Relaxed point defects in ScNa3Ge2Se6 (P312)

Each is one defect in a periodic cell, named by the atoms that it adds and removes. Nearby atoms may have rearranged, and its site needn't be the most stable one. Unless it was free, the lattice is the bulk crystal's, which may come from another functional.

Sc in place of one Ge atom (Ge7Na12Sc5Se24, charge -1), loosely relaxed in r2SCAN+rVV10:
48
Lattice="-6.7807 0 7.486 -6.7807 0 -7.486 0 -11.7446 0" pbc="T T T"
Sc -6.771 -11.728 -5.81
Se -7.978 -9.532 -5.482
Se -7.899 -5.919 -5.457
Se -8.14 -2.082 -5.483
Na -10.208 -9.806 -3.664
Na -3.393 -9.757 -3.699
Sc -6.797 -7.853 -3.746
Na -6.742 -3.883 -3.709
Sc -10.138 -1.953 -3.702
Sc -3.403 -1.95 -3.725
Ge -6.769 -11.728 -3.088
Ge -10.165 -5.873 -2.502
Ge -3.426 -5.86 -2.548
Se -5.814 -9.705 -2.079
Se -5.5 -1.83 -2.086
Se -8.992 -0.175 -2.063
Se -2.151 -7.766 -1.957
Se -2.374 -3.837 -1.951
Se -8.899 -7.782 -1.941
Se -5.7 -5.992 -1.947
Se -9.144 -3.825 -1.926
Se -2.263 -0.154 -1.885
Na -10.026 -9.852 -0.009
Na -3.503 -9.738 -0.001
Na -6.746 -7.872 -0.001
Na -6.744 -3.87 -0.018
Na -0.052 -3.939 0.05
Na -3.486 -2.051 0.026
Na -10.019 -1.888 0.027
Na -0.1 -7.762 0.07
Se -11.163 -3.807 1.938
Se -7.752 -9.706 2.037
Se -11.451 -7.778 1.955
Se -7.892 -6.046 2.004
Se -11.035 -0.092 2.008
Se -4.472 -0.135 1.999
Se -4.682 -7.771 2.051
Se -4.53 -3.846 2.056
Se -7.947 -1.985 2.053
Ge -10.188 -5.872 2.543
Ge -3.406 -5.844 2.59
Ge -6.748 -0.035 2.586
Sc -6.791 -7.831 3.803
Na -6.785 -3.956 3.846
Ge -6.769 -0.014 4.983
Se -5.789 -9.702 5.635
Se -5.672 -6.037 5.577
Se -5.511 -1.907 5.631

Sc in place of one Ge atom (Ge7Na12Sc5Se24, charge -3), loosely relaxed in r2SCAN+rVV10:
48
Lattice="-6.7807 0 7.486 -6.7807 0 -7.486 0 -11.7446 0" pbc="T T T"
Sc -6.796 -0.011 -6.079
Se -7.931 -9.532 -5.6
Se -7.889 -5.93 -5.562
Se -8.155 -2.088 -5.599
Sc -6.786 -7.862 -3.817
Na -6.739 -3.919 -3.844
Sc -3.401 -1.891 -3.739
Ge -6.806 -0.036 -3.238
Ge -3.399 -5.851 -2.577
Ge -10.152 -5.847 -2.585
Se -5.854 -9.713 -2.172
Se -5.614 -1.923 -2.174
Se -9.002 -0.164 -2.107
Se -8.887 -7.774 -2.027
Se -2.143 -7.761 -1.971
Se -5.686 -6.012 -2.014
Se -9.012 -3.867 -2.021
Se -2.523 -0.093 -1.999
Se -2.395 -3.82 -1.942
Na -10.018 -9.873 -0.063
Na -3.562 -9.819 -0.052
Na -6.778 -7.926 -0.026
Na -6.758 -3.86 -0.043
Na -9.976 -1.95 -0.031
Na -3.597 -1.93 -0.026
Se -11.419 -7.758 1.912
Se -7.87 -6.016 1.933
Se -11.164 -3.814 1.885
Se -11.084 -0.104 1.887
Se -4.664 -7.774 1.951
Se -4.531 -3.859 1.951
Se -4.574 -0.16 2.135
Se -7.724 -9.742 2.182
Se -7.962 -1.905 2.204
Ge -10.152 -5.847 2.505
Ge -3.4 -5.845 2.493
Ge -6.771 -0.032 3.2
Na -3.368 -9.811 3.709
Na -10.198 -9.739 3.709
Sc -3.4 -1.942 3.75
Sc -6.751 -7.874 3.788
Na -6.815 -3.955 3.766
Se -5.602 -9.51 5.489
Se -5.654 -5.931 5.503
Se -5.396 -2.129 5.481
Ge -6.764 -0.012 5.851
Na -6.774 -7.757 7.448
Na -6.78 -3.896 7.44

Sc in place of one Ge atom (Ge7Na12Sc5Se24, charge -2, atomic moments summing to 0.6 μB), loosely relaxed in r2SCAN+rVV10:
48
Lattice="-6.7807 0 7.486 -6.7807 0 -7.486 0 -11.7446 0" pbc="T T T"
Sc -6.787 -11.743 -6.058
Se -7.946 -9.54 -5.58
Se -8.153 -2.069 -5.57
Se -7.897 -5.927 -5.532
Na -3.408 -9.75 -3.76
Sc -6.788 -7.861 -3.806
Na -6.739 -3.909 -3.808
Sc -3.414 -1.924 -3.751
Sc -10.155 -1.949 -3.729
Ge -6.791 -0.008 -3.25
Ge -10.148 -5.859 -2.56
Ge -3.411 -5.851 -2.573
Se -5.841 -9.718 -2.171
Se -5.573 -1.874 -2.175
Se -8.992 -0.164 -2.126
Se -8.888 -7.784 -2.007
Se -2.148 -7.762 -1.974
Se -5.693 -6.006 -1.999
Se -9.054 -3.851 -1.994
Se -2.394 -3.82 -1.953
Se -2.449 -0.118 -1.938
Na -10.014 -9.865 -0.046
Na -3.546 -9.78 -0.04
Na -6.763 -7.921 -0.029
Na -0.038 -7.744 -0.004
Na -6.745 -3.882 -0.041
Na -0.032 -3.923 -0.005
Na -3.576 -1.98 -0.01
Na -9.96 -1.913 -0.021
Se -11.428 -7.766 1.916
Se -11.15 -3.807 1.888
Se -11.077 -0.104 1.917
Se -4.673 -7.774 1.985
Se -7.878 -6.04 1.957
Se -4.533 -3.855 1.991
Se -7.729 -9.733 2.134
Se -7.949 -1.925 2.147
Se -4.542 -0.148 2.083
Ge -10.167 -5.858 2.512
Ge -3.405 -5.846 2.524
Ge -6.758 -0.029 2.959
Na -3.392 -9.804 3.739
Sc -6.766 -7.844 3.795
Na -6.813 -3.961 3.786
Se -5.654 -5.964 5.525
Ge -6.767 -0.018 5.455
Se -5.66 -9.557 5.564
Se -5.427 -2.083 5.558

Sc in place of one Se atom (Ge8Na12Sc5Se23, charge +1), loosely relaxed in r2SCAN+rVV10:
48
Lattice="-6.7807 0 7.486 -6.7807 0 -7.486 0 -11.7446 0" pbc="T T T"
Se -7.963 -1.894 -5.616
Se -7.829 -9.747 -5.497
Se -4.848 -7.713 -5.336
Ge -6.688 -0.016 -4.932
Na -6.814 -3.827 -3.815
Na -3.401 -9.692 -3.673
Sc -6.842 -8.208 -3.506
Ge -10.112 -5.976 -2.669
Ge -6.716 -0.116 -2.531
Ge -3.925 -5.766 -2.277
Se -6.288 -6.08 -2.164
Se -9.204 -3.856 -2.066
Se -2.254 -11.736 -1.994
Se -5.443 -2.026 -1.977
Se -9.004 -0.226 -2.023
Se -9.072 -8.003 -1.948
Se -1.954 -3.575 -1.919
Se -5.713 -9.835 -1.79
Se -2.171 -7.602 -1.666
Sc -2.586 -5.291 -0.174
Na -13.04 -3.549 -0.124
Na -3.312 -1.777 -0.075
Na -13.435 -7.923 0.045
Na -6.888 -3.973 -0.039
Na -10.058 -1.96 0
Na -10.212 -9.805 0.08
Na -3.388 -9.755 0.099
Na -6.951 -7.807 0.061
Se -4.095 -4.032 1.731
Se -4.5 -0.184 1.919
Se -7.846 -9.667 2.042
Se -4.781 -7.819 2.016
Se -7.985 -1.933 1.993
Se -11.189 -0.118 1.985
Se -11.157 -3.773 2.07
Se -8.047 -6.054 2.169
Ge -3.023 -6.24 2.428
Ge -6.773 -11.721 2.533
Ge -10.309 -5.849 2.822
Na -6.578 -3.954 3.625
Sc -3.298 -1.977 3.633
Na -3.486 -9.895 3.709
Sc -6.826 -7.818 3.848
Sc -10.05 -1.893 3.793
Ge -6.749 -11.71 4.916
Se -5.367 -1.841 5.365
Se -5.734 -9.69 5.541
Se -5.612 -6.002 5.482

Sc in place of one Se atom (Ge8Na12Sc5Se23, charge +3), loosely relaxed in r2SCAN+rVV10:
48
Lattice="-6.7807 0 7.486 -6.7807 0 -7.486 0 -11.7446 0" pbc="T T T"
Se -8.019 -1.878 -5.553
Se -7.748 -9.647 -5.445
Ge -6.731 0 -4.907
Sc -10.105 -1.905 -3.75
Na -10.169 -9.828 -3.735
Na -3.341 -9.812 -3.671
Na -6.767 -3.823 -3.735
Sc -3.387 -1.888 -3.686
Sc -6.703 -8.129 -3.486
Ge -3.333 -5.872 -2.822
Ge -10.064 -5.892 -2.621
Ge -6.775 -0.071 -2.514
Se -9.13 -3.816 -2.015
Se -8.871 -7.841 -1.943
Se -5.629 -5.995 -1.938
Se -5.494 -1.96 -1.936
Se -9.048 -0.155 -1.946
Se -2.241 -0.161 -1.916
Se -5.665 -9.814 -1.832
Se -2.444 -3.932 -1.788
Se -2.199 -7.655 -1.75
Na -13.372 -3.696 -0.117
Na -10.181 -9.826 0.039
Na -6.851 -7.94 0.044
Na -13.455 -7.778 0.003
Sc -3.77 -5.789 -0.004
Na -7.004 -3.708 0.018
Na -10.153 -1.947 0.009
Na -3.426 -1.857 0.044
Na -3.319 -9.947 0.106
Se -4.516 -7.651 1.853
Se -7.853 -5.993 1.931
Se -4.227 -3.998 1.893
Se -11.545 -7.762 2.033
Se -11.221 -3.802 1.97
Se -4.513 -0.154 1.992
Se -11.234 -0.141 2.01
Se -7.797 -9.644 2.053
Se -8.071 -1.896 2.06
Ge -10.175 -5.868 2.289
Ge -2.762 -5.993 2.512
Ge -6.787 -11.724 2.586
Sc -6.727 -7.826 3.75
Na -6.723 -3.89 3.715
Ge -6.749 -11.725 4.961
Se -5.586 -5.999 5.402
Se -5.758 -9.64 5.503
Se -5.442 -1.888 5.453

Sc in place of one Se atom (Ge8Na12Sc5Se23, charge +5), loosely relaxed in r2SCAN+rVV10:
48
Lattice="-6.7807 0 7.486 -6.7807 0 -7.486 0 -11.7446 0" pbc="T T T"
Se -8.032 -1.866 -5.517
Se -7.708 -9.635 -5.425
Ge -6.715 -11.741 -4.885
Na -10.127 -9.854 -3.761
Na -6.71 -3.804 -3.755
Sc -10.097 -1.783 -3.753
Na -3.34 -9.872 -3.68
Sc -3.384 -1.887 -3.722
Sc -6.567 -8.195 -3.491
Ge -3.304 -5.877 -2.864
Ge -6.727 -0.084 -2.492
Ge -9.8 -5.873 -2.283
Se -5.608 -6.008 -1.959
Se -9.019 -3.732 -1.971
Se -2.194 -0.187 -1.962
Se -8.816 -7.933 -1.946
Se -5.448 -1.971 -1.931
Se -9.009 -0.156 -1.922
Se -5.609 -9.84 -1.778
Se -2.21 -7.66 -1.713
Se -2.454 -3.968 -1.738
Sc -3.751 -5.863 -0.104
Na -13.403 -3.469 -0.06
Na -3.135 -10.061 0.038
Na -10.236 -9.895 0.049
Na -13.408 -7.839 -0.049
Na -10.169 -1.93 0.01
Na -3.357 -1.781 0.003
Na -6.869 -7.954 0.061
Na -6.926 -3.65 0.055
Se -4.5 -7.756 1.773
Se -4.339 -3.95 1.766
Se -11.191 -3.82 1.938
Se -4.496 -0.126 1.95
Se -7.851 -9.679 2.023
Se -11.497 -7.784 1.991
Se -7.808 -5.98 1.953
Se -8.086 -1.872 2.013
Se -11.243 -0.17 1.991
Ge -10.14 -5.879 2.246
Ge -6.778 -11.733 2.539
Ge -3.981 -5.867 3.05
Sc -6.818 -7.94 3.707
Na -6.867 -3.773 3.752
Ge -6.718 -11.727 4.909
Se -5.503 -5.955 5.214
Se -5.719 -9.637 5.438
Se -5.412 -1.886 5.413

Sc in place of one Se atom (Ge8Na12Sc5Se23, charge -1), loosely relaxed in r2SCAN+rVV10:
48
Lattice="-6.7807 0 7.486 -6.7807 0 -7.486 0 -11.7446 0" pbc="T T T"
Sc -7.083 -5.966 -5.593
Se -8.03 -8.514 -5.455
Ge -6.977 -0.052 -5.508
Se -7.97 -2.45 -5.42
Na -10.082 -9.745 -3.804
Na -3.466 -9.834 -3.719
Sc -3.467 -1.905 -3.738
Sc -6.824 -7.818 -3.248
Na -6.772 -3.84 -3.224
Ge -6.83 -11.72 -2.959
Ge -10.103 -5.912 -2.753
Ge -3.371 -5.877 -2.445
Se -9.051 -0.204 -2.109
Se -2.141 -7.84 -1.99
Se -2.382 -3.789 -1.968
Se -5.481 -1.748 -2.009
Se -5.76 -9.808 -1.901
Se -9.255 -3.857 -1.878
Se -2.246 -0.173 -1.945
Se -9.015 -7.792 -1.73
Se -5.589 -5.95 -1.669
Na -10.08 -10.053 -0.066
Na -10.216 -1.965 0.026
Na -3.429 -9.675 0.083
Na -6.8 -7.902 0.118
Na -6.793 -3.852 0.123
Na -3.388 -2.066 0.098
Se -4.453 -0.126 1.933
Se -7.889 -9.73 1.988
Se -4.734 -7.734 2.03
Se -7.968 -5.973 1.981
Se -11.516 -3.977 2.045
Se -8.075 -1.97 1.974
Se -11.263 -0.171 1.987
Se -11.665 -7.656 2.079
Se -4.558 -3.876 2.071
Ge -3.138 -5.863 2.247
Ge -6.782 -0.029 2.47
Ge -10.21 -5.875 2.636
Sc -6.754 -7.799 3.714
Sc -3.349 -2.085 3.675
Na -6.827 -3.943 3.759
Ge -6.774 -0.039 4.858
Se -5.641 -9.782 5.336
Se -5.464 -1.898 5.433
Se -5.67 -6.032 5.454
Na -6.736 -3.654 7.12
Na -6.572 -8.158 7.203

Sc in place of one Se atom (Ge8Na12Sc5Se23, charge +2, atomic moments summing to 0.6 μB), loosely relaxed in r2SCAN+rVV10:
48
Lattice="-6.7807 0 7.486 -6.7807 0 -7.486 0 -11.7446 0" pbc="T T T"
Se -8.019 -1.895 -5.573
Se -7.774 -9.653 -5.46
Ge -6.747 -0.004 -4.931
Sc -10.116 -1.939 -3.774
Na -10.162 -9.805 -3.694
Na -3.379 -9.797 -3.696
Na -6.76 -3.834 -3.732
Sc -3.392 -1.89 -3.69
Sc -6.822 -8.046 -3.522
Ge -10.028 -5.911 -2.77
Ge -3.341 -5.909 -2.736
Ge -6.79 -0.045 -2.534
Se -9.129 -3.83 -2.058
Se -5.503 -1.938 -1.956
Se -9.058 -0.158 -1.957
Se -5.701 -9.782 -1.884
Se -2.138 -7.734 -1.855
Se -5.621 -6.009 -1.886
Se -2.25 -0.164 -1.925
Se -8.895 -7.824 -1.845
Se -2.438 -3.94 -1.746
Na -13.362 -3.698 -0.126
Na -13.496 -7.723 0.007
Na -7 -3.71 0
Na -10.137 -1.954 -0.002
Na -3.349 -9.91 0.066
Na -10.201 -9.791 0.052
Na -6.811 -7.948 0.05
Na -3.471 -1.836 0.059
Sc -3.807 -5.606 0.171
Se -4.475 -7.712 1.839
Se -7.863 -5.998 1.947
Se -7.808 -9.649 2.043
Se -11.572 -7.733 2.036
Se -4.252 -3.897 1.962
Se -11.205 -3.8 1.983
Se -11.237 -0.148 2.005
Se -4.503 -0.097 2.009
Se -8.064 -1.893 2.067
Ge -2.469 -6.386 2.444
Ge -10.178 -5.87 2.369
Ge -6.781 -11.71 2.587
Na -6.715 -3.899 3.707
Sc -6.743 -7.822 3.773
Ge -6.752 -11.723 4.965
Se -5.556 -6.004 5.343
Se -5.76 -9.648 5.53
Se -5.447 -1.887 5.457

Ge in place of one Na atom (Ge9Na11Sc4Se24, charge +1), relaxed in r2SCAN+rVV10:
48
Lattice="-6.7807 0 7.486 -6.7807 0 -7.486 0 -11.7446 0" pbc="T T T"
Se -7.8 -9.68 -5.517
Se -7.884 -6.027 -5.539
Se -8.049 -1.888 -5.541
Ge -6.798 -11.73 -4.941
Na -6.806 -3.916 -3.765
Sc -6.814 -7.809 -3.745
Sc -3.393 -2.015 -3.748
Ge -10.167 -5.874 -2.55
Ge -3.417 -5.855 -2.561
Ge -6.773 -0.031 -2.557
Se -2.168 -7.827 -2.053
Se -5.692 -9.709 -2.03
Se -8.902 -7.793 -1.978
Se -5.69 -6.007 -1.978
Se -9.164 -3.817 -1.983
Se -2.35 -3.836 -1.965
Se -5.511 -1.938 -1.993
Se -9.052 -0.138 -1.961
Se -2.313 -0.093 -2.033
Na -10.177 -9.791 -0.046
Na -3.384 -9.785 0.04
Na -6.775 -7.837 -0.01
Na -6.79 -3.905 0
Na -10.164 -1.953 0.007
Na -3.401 -1.956 -0.017
Se -11.212 -3.839 1.946
Se -7.864 -9.704 2.015
Se -11.393 -7.835 2.039
Se -4.659 -7.791 1.969
Se -7.869 -6.008 1.965
Se -4.397 -3.818 1.968
Se -8.055 -1.933 1.985
Se -11.25 -0.095 2.026
Se -4.511 -0.138 1.952
Ge -10.145 -5.861 2.54
Ge -3.392 -5.875 2.54
Ge -6.789 -0.028 2.546
Ge -10.17 -9.788 3.736
Na -3.391 -9.793 3.737
Sc -6.748 -7.807 3.737
Sc -3.391 -1.959 3.738
Na -6.753 -3.916 3.752
Ge -6.767 -11.729 4.93
Se -5.759 -9.681 5.504
Se -5.674 -6.026 5.531
Se -5.516 -1.888 5.53
Na -6.777 -7.857 7.478
Na -6.782 -3.919 7.48

Ge in place of one Na atom (Ge9Na11Sc4Se24, charge +3), relaxed in r2SCAN+rVV10:
48
Lattice="-6.7807 0 7.486 -6.7807 0 -7.486 0 -11.7446 0" pbc="T T T"
Se -7.818 -9.664 -5.496
Se -7.895 -6.03 -5.53
Se -8.021 -1.868 -5.532
Ge -6.792 -11.694 -4.944
Ge -3.398 -9.783 -3.733
Sc -6.855 -7.78 -3.744
Na -6.847 -3.912 -3.74
Sc -3.396 -2.087 -3.735
Ge -6.723 -0.055 -2.555
Ge -10.175 -5.876 -2.53
Ge -3.473 -5.875 -2.548
Se -2.379 -11.711 -2.1
Se -5.559 -9.716 -2.11
Se -2.263 -7.937 -2.108
Se -8.904 -7.811 -1.992
Se -5.731 -6 -1.965
Se -2.33 -3.884 -1.962
Se -9.212 -3.812 -1.952
Se -5.501 -1.971 -1.992
Se -8.995 -0.116 -1.957
Na -10.196 -9.784 -0.104
Na -0.008 -7.891 0.001
Na -6.798 -7.829 0.01
Na -6.794 -3.886 0.007
Na -0.007 -3.918 0.007
Na -10.165 -1.917 0.03
Na -3.395 -1.918 -0.021
Na -3.388 -9.791 0.125
Se -4.684 -7.809 1.998
Se -7.851 -5.997 1.979
Se -11.247 -3.878 1.978
Se -4.372 -3.802 1.963
Se -8.078 -1.967 2.005
Se -4.573 -0.124 1.966
Se -11.195 -11.709 2.107
Se -8.025 -9.723 2.125
Se -11.326 -7.922 2.111
Ge -10.11 -5.873 2.55
Ge -3.413 -5.872 2.53
Ge -6.844 -0.059 2.572
Na -3.4 -9.824 3.743
Na -6.738 -3.903 3.747
Sc -6.727 -7.783 3.751
Sc -3.396 -1.944 3.75
Ge -6.78 -11.694 4.954
Se -5.757 -9.662 5.504
Se -5.695 -6.021 5.525
Se -5.544 -1.864 5.556

Ge in place of one Na atom (Ge9Na11Sc4Se24, charge -1), relaxed in r2SCAN+rVV10:
48
Lattice="-6.7807 0 7.486 -6.7807 0 -7.486 0 -11.7446 0" pbc="T T T"
Se -7.868 -5.995 -5.561
Se -8.057 -1.805 -5.359
Se -7.772 -9.71 -5.339
Ge -6.864 -11.719 -4.289
Ge -3.464 -9.815 -3.789
Na -6.839 -3.899 -3.789
Sc -6.765 -7.824 -3.741
Sc -3.452 -2.003 -3.729
Sc -10.19 -1.928 -3.72
Ge -3.398 -5.827 -2.577
Ge -10.144 -5.881 -2.539
Se -5.451 -9.503 -2.157
Se -2.118 -7.774 -2.072
Se -5.422 -2.147 -2.06
Se -9.39 -0.119 -2.051
Se -2.347 -0.072 -2.056
Se -8.887 -7.804 -1.96
Se -5.679 -5.904 -2.011
Se -2.227 -3.861 -2.021
Se -9.192 -3.814 -1.932
Ge -6.796 -0.019 -1.685
Na -10.227 -9.847 -0.05
Na -6.664 -7.81 -0.091
Na -6.753 -3.866 -0.052
Na -3.318 -9.783 0.041
Na -0.047 -7.926 0.021
Na -0.036 -3.91 0.029
Na -3.34 -2.03 -0.04
Na -10.319 -1.855 -0.007
Se -7.778 -9.69 1.882
Se -7.871 -6.03 1.908
Se -11.216 -3.844 1.892
Se -4.412 -3.841 1.947
Se -8.09 -1.93 1.891
Se -4.524 -0.172 1.867
Se -11.399 -7.806 1.965
Se -4.631 -7.778 1.951
Se -11.357 -0.082 2.212
Ge -6.801 -0.038 2.445
Ge -10.148 -5.854 2.51
Ge -3.366 -5.86 2.543
Na -3.43 -9.781 3.703
Sc -6.758 -7.827 3.686
Na -6.764 -3.954 3.654
Ge -6.815 -0.02 4.848
Se -5.822 -9.7 5.455
Se -5.66 -6.07 5.507
Se -5.685 -1.984 5.48

Ge in place of one Na atom (Ge9Na11Sc4Se24, charge -3), loosely relaxed in r2SCAN+rVV10:
48
Lattice="-6.7807 0 7.486 -6.7807 0 -7.486 0 -11.7446 0" pbc="T T T"
Na -6.769 -3.866 -7.467
Se -7.903 -6.057 -5.475
Se -7.91 -9.763 -5.405
Se -7.923 -1.987 -5.413
Se -4.814 -8.027 -5.279
Ge -6.77 -0.007 -4.829
Ge -3.363 -9.676 -3.705
Sc -6.819 -7.84 -3.661
Sc -10.16 -1.942 -3.731
Na -10.167 -9.839 -3.616
Na -6.819 -3.956 -3.608
Ge -3.412 -5.839 -3.119
Ge -10.209 -5.895 -2.462
Ge -6.767 -0.036 -2.415
Se -2.209 -0.098 -2.158
Se -2.19 -7.742 -2.111
Se -5.617 -6.047 -2.062
Se -2.411 -3.89 -2.037
Se -8.952 -7.808 -1.855
Se -9.163 -3.856 -1.893
Se -5.798 -9.695 -1.83
Se -5.483 -1.921 -1.836
Se -9.047 -0.186 -1.826
Na -3.346 -9.902 0.004
Na -10.322 -9.738 0.035
Na -0.053 -8.001 0.029
Na -3.207 -1.91 -0.008
Na -6.789 -7.693 0.111
Na -6.736 -3.917 0.078
Na -10.274 -2.015 0.092
Ge -6.789 -11.74 1.735
Ge -10.108 -5.847 1.749
Se -4.563 -7.908 2.005
Se -4.317 -3.824 1.98
Se -8.134 -2.13 2.032
Se -8.147 -9.449 2.13
Se -7.524 -5.833 2.135
Se -11.441 -3.678 2.1
Se -4.198 -0.171 2.068
Se -11.253 -0.028 2.064
Ge -3.416 -5.928 2.599
Sc -6.817 -7.771 3.718
Sc -10.136 -2.036 3.715
Na -6.706 -3.836 3.872
Ge -6.753 -11.688 4.339
Se -5.8 -9.707 5.382
Se -5.511 -1.769 5.401
Se -5.688 -6.008 5.692

Ge in place of one Na atom (Ge9Na11Sc4Se24, charge -2, atomic moments summing to 0.6 μB), loosely relaxed in r2SCAN+rVV10:
48
Lattice="-6.7807 0 7.486 -6.7807 0 -7.486 0 -11.7446 0" pbc="T T T"
Se -7.898 -6.06 -5.492
Se -7.845 -9.735 -5.432
Se -7.912 -1.985 -5.448
Ge -6.771 -0.014 -4.84
Na -10.15 -9.811 -3.652
Sc -6.812 -7.837 -3.687
Na -6.815 -3.954 -3.628
Ge -3.414 -5.84 -2.801
Ge -10.202 -5.878 -2.504
Ge -6.771 -0.038 -2.432
Se -2.214 -0.09 -2.191
Se -2.18 -7.77 -2.042
Se -5.653 -6.038 -1.982
Se -2.386 -3.86 -1.956
Se -5.79 -9.695 -1.867
Se -8.939 -7.791 -1.901
Se -9.161 -3.846 -1.925
Se -5.486 -1.924 -1.863
Se -9.048 -0.182 -1.848
Na -3.345 -9.887 0.017
Na -10.28 -9.773 -0.015
Na -0.007 -7.979 0.005
Na -3.238 -1.868 0.001
Na -6.835 -7.76 0.097
Na -6.78 -3.889 0.053
Na -10.247 -2.017 0.064
Ge -6.786 -0.014 1.715
Se -4.609 -7.865 1.986
Se -4.353 -3.824 1.952
Se -8.129 -9.481 2.142
Se -11.517 -7.938 2.145
Se -7.673 -5.868 2.067
Se -11.422 -3.725 2.053
Se -8.145 -2.15 2.051
Se -4.192 -0.14 2.065
Se -11.244 -0.039 2.063
Ge -10.143 -5.823 2.213
Ge -3.415 -5.906 2.568
Sc -6.805 -7.797 3.722
Sc -10.134 -2.015 3.717
Sc -3.385 -1.937 3.734
Ge -10.134 -9.737 3.78
Na -6.713 -3.873 3.84
Ge -6.734 -11.708 4.314
Se -5.801 -9.713 5.355
Se -5.512 -1.788 5.382
Se -5.689 -6.011 5.631
Na -6.769 -3.884 7.469

Ge in place of one Se atom (Ge9Na12Sc4Se23, charge +2), relaxed in r2SCAN+rVV10:
48
Lattice="-6.7807 0 7.486 -6.7807 0 -7.486 0 -11.7446 0" pbc="T T T"
Se -8.057 -1.905 -5.606
Se -7.755 -9.634 -5.521
Ge -6.797 -0.005 -4.96
Na -6.784 -3.858 -3.787
Na -3.405 -9.863 -3.665
Sc -3.439 -1.816 -3.73
Sc -6.677 -8.131 -3.49
Ge -10.03 -5.862 -2.978
Ge -6.813 -0.079 -2.556
Ge -3.584 -5.892 -2.452
Se -9.144 -3.833 -2.154
Se -8.919 -7.793 -2.126
Se -5.866 -6.038 -1.968
Se -5.539 -1.974 -1.985
Se -9.083 -0.163 -1.994
Se -2.29 -0.152 -1.891
Se -5.714 -9.839 -1.805
Se -2.489 -3.962 -1.582
Se -2.173 -7.594 -1.493
Na -10.112 -9.871 -0.019
Na -13.142 -7.891 -0.014
Na -6.947 -7.868 0.041
Na -6.886 -3.887 0.014
Na -13.019 -3.705 -0.036
Na -10.065 -1.998 -0.013
Na -3.384 -9.857 0.135
Na -3.556 -1.855 0.072
Ge -1.636 -5.675 0.16
Se -4.763 -7.814 1.897
Ge -3.474 -5.812 2.017
Se -4.638 -3.736 1.974
Se -11.284 -0.146 1.959
Se -4.563 -0.078 1.995
Se -7.902 -9.668 2.085
Se -7.897 -6.007 2.071
Se -11.131 -3.828 2.117
Se -8.096 -1.908 2.085
Se -11.466 -7.775 2.152
Ge -6.835 -11.717 2.603
Ge -10.143 -5.896 2.648
Na -3.397 -9.794 3.702
Sc -6.678 -7.827 3.734
Sc -3.425 -1.956 3.67
Na -6.852 -3.901 3.865
Ge -6.789 -11.729 4.984
Se -5.488 -6.018 5.347
Se -5.729 -9.687 5.493
Se -5.466 -1.862 5.497

Ge in place of one Se atom (Ge9Na12Sc4Se23, charge +4), loosely relaxed in r2SCAN+rVV10:
48
Lattice="-6.7807 0 7.486 -6.7807 0 -7.486 0 -11.7446 0" pbc="T T T"
Se -8.059 -1.849 -5.585
Se -7.778 -9.403 -5.51
Ge -6.709 -0.041 -4.989
Na -6.688 -3.829 -3.792
Na -3.373 -9.909 -3.674
Sc -6.55 -7.963 -3.439
Ge -6.811 -11.694 -2.543
Ge -10.024 -5.834 -2.527
Ge -3.448 -5.75 -2.338
Se -8.915 -7.824 -2.087
Se -9.048 -3.777 -2.113
Se -5.531 -1.849 -2.057
Se -2.228 -0.19 -1.983
Se -9.074 -0.115 -2.01
Se -5.764 -5.927 -1.904
Se -2.374 -3.742 -1.854
Se -5.719 -9.742 -1.772
Se -2.206 -7.654 -1.414
Na -3.374 -10.182 -0.062
Na -12.903 -7.777 -0.054
Na -13.453 -3.611 -0.098
Na -10.054 -9.9 0.031
Na -7.003 -7.737 0.031
Na -6.886 -3.814 -0.002
Na -10.143 -2.046 -0.036
Na -3.461 -1.891 -0.045
Ge -2.191 -7.348 1.079
Se -4.659 -7.753 1.749
Se -4.53 -3.701 1.882
Se -8.089 -1.84 1.945
Se -11.25 -0.158 1.876
Se -4.526 -0.123 1.933
Se -11.115 -3.919 2.031
Se -7.809 -9.607 2.075
Se -11.37 -7.804 2.214
Se -7.813 -5.997 2.159
Ge -6.805 -11.71 2.534
Ge -3.649 -5.692 2.549
Ge -10.078 -5.913 2.746
Na -3.405 -9.829 3.684
Sc -10.158 -1.959 3.726
Sc -3.398 -1.865 3.693
Sc -6.689 -7.888 3.779
Na -6.859 -3.778 3.767
Ge -6.744 0.001 4.915
Se -5.564 -5.922 5.357
Se -5.702 -9.688 5.47
Se -5.438 -1.877 5.459

Ge in place of one Se atom (Ge9Na12Sc4Se23, charge -2), loosely relaxed in r2SCAN+rVV10:
48
Lattice="-6.7807 0 7.486 -6.7807 0 -7.486 0 -11.7446 0" pbc="T T T"
Ge -6.951 -11.673 -5.559
Ge -7.805 -6.213 -5.632
Se -8.01 -8.811 -5.52
Se -8.055 -2.219 -5.445
Sc -10.123 -2.039 -3.787
Sc -3.441 -1.936 -3.779
Na -3.437 -9.829 -3.716
Na -10.139 -9.705 -3.742
Na -6.742 -4.018 -3.664
Sc -6.754 -7.732 -3.507
Ge -6.84 -11.699 -3.021
Ge -10.206 -5.888 -2.664
Ge -3.374 -5.851 -2.516
Se -5.557 -1.819 -2.136
Se -9.068 -0.146 -2.121
Se -5.812 -9.753 -1.996
Se -2.158 -7.807 -1.971
Se -9.173 -3.849 -1.963
Se -2.369 -3.784 -1.985
Se -2.272 -0.156 -1.943
Se -8.961 -7.754 -1.85
Se -5.618 -5.941 -1.776
Na -13.337 -7.843 -0.146
Na -10.128 -9.899 -0.002
Na -3.435 -9.668 0.045
Na -6.802 -3.823 -0.003
Na -3.425 -2.03 0.028
Na -10.135 -1.913 -0.036
Na -6.834 -7.89 0.051
Se -7.847 -9.739 2.019
Se -4.811 -7.786 2.041
Se -7.914 -5.993 1.994
Se -4.544 -3.856 2.014
Se -11.189 -3.828 1.954
Se -8.015 -1.921 1.963
Se -11.235 -0.163 1.967
Se -4.453 -0.115 1.954
Se -11.427 -7.794 2.056
Ge -3.349 -5.912 2.4
Ge -6.747 -0.016 2.546
Ge -10.19 -5.875 2.57
Sc -6.829 -7.816 3.771
Na -6.818 -3.914 3.755
Ge -6.77 -0.045 4.946
Se -5.727 -9.735 5.482
Se -5.735 -5.991 5.474
Se -5.514 -1.95 5.52
Na -6.805 -4.018 7.448
